Relaxed crystal structures

Cs2CuMnCl6 (I4/mmm), relaxed in r2SCAN:
{"group": "I4/mmm", "cell": {"a": 6.978, "c": 10.785}, "sites": [["Cs", "4d", 0, 0.5, 0.25], ["Cu", "2a", 0, 0, 0], ["Mn", "2b", 0, 0, 0.5], ["Cl", "4e", 0, 0, 0.2818], ["Cl", "8h", 0.2362, 0.2362, 0]]}

Cs2CuMnCl6 (I4/mmm), relaxed in r2SCANh:
{"group": "I4/mmm", "cell": {"a": 6.997, "c": 10.799}, "sites": [["Cs", "4d", 0, 0.5, 0.25], ["Cu", "2a", 0, 0, 0], ["Mn", "2b", 0, 0, 0.5], ["Cl", "4e", 0, 0, 0.2806], ["Cl", "8h", 0.2339, 0.2339, 0]]}

CuCrTeO6 (P42nm), relaxed in r2SCAN:
{"group": "P4_2nm", "cell": {"a": 4.536, "c": 9.013}, "sites": [["Cu", "2a", 0, 0, 0], ["Cr", "2a", 0, 0, 0.3315], ["Te", "2a", 0, 0, 0.6659], ["O", "4c", 0.191, 0.191, 0.5003], ["O", "4c", 0.1978, 0.1978, 0.827], ["O", "4c", 0.199, 0.199, 0.1691]]}

CuCdF4 (I4/mcm), relaxed in r2SCAN:
{"group": "I4/mcm", "cell": {"a": 5.333, "c": 10.272}, "sites": [["Cu", "4d", 0, 0.5, 0], ["Cd", "4a", 0, 0, 0.25], ["F", "16l", 0.1815, 0.6815, 0.1277]]}

Sr2CuCrO3S (P4/nmm), relaxed in r2SCAN:
{"group": "P4/nmm", "origin": 2, "cell": {"a": 3.901, "c": 15.342}, "sites": [["Sr", "2c", 0.25, 0.25, 0.1855], ["Sr", "2c", 0.25, 0.25, 0.4122], ["Cu", "2a", 0.75, 0.25, 0], ["Cr", "2c", 0.25, 0.25, 0.6945], ["O", "2c", 0.25, 0.25, 0.5719], ["O", "4f", 0.75, 0.25, 0.2895], ["S", "2c", 0.25, 0.25, 0.9087]]}

Cs2CuMnCl6 (C2/m), relaxed in r2SCAN:
{"group": "C2/m", "cell": {"a": 12.797, "b": 7.158, "c": 6.13, "beta": 88.34}, "sites": [["Cs", "4i", 0.3261, 0, 0.7596], ["Cu", "2a", 0, 0, 0], ["Mn", "2c", 0, 0, 0.5], ["Cl", "4i", 0.1669, 0, 0.2792], ["Cl", "8j", 0.9288, 0.2305, 0.2298]]}

Cs2CuMnCl6 (C2/m), relaxed in r2SCANh:
{"group": "C2/m", "cell": {"a": 12.813, "b": 7.151, "c": 6.169, "beta": 88.54}, "sites": [["Cs", "4i", 0.3255, 0, 0.7609], ["Cu", "2a", 0, 0, 0], ["Mn", "2c", 0, 0, 0.5], ["Cl", "4i", 0.1667, 0, 0.2805], ["Cl", "8j", 0.9292, 0.2299, 0.2267]]}

CuCrTeO6 (Pnn2), relaxed in r2SCAN:
{"group": "Pnn2", "cell": {"a": 4.493, "b": 4.576, "c": 9.002}, "sites": [["Cu", "2a", 0, 0, 0], ["Cr", "2a", 0, 0, 0.3316], ["Te", "2a", 0, 0, 0.6661], ["O", "4c", 0.2055, 0.1769, 0.5004], ["O", "4c", 0.2119, 0.1837, 0.8271], ["O", "4c", 0.215, 0.1834, 0.1691]]}
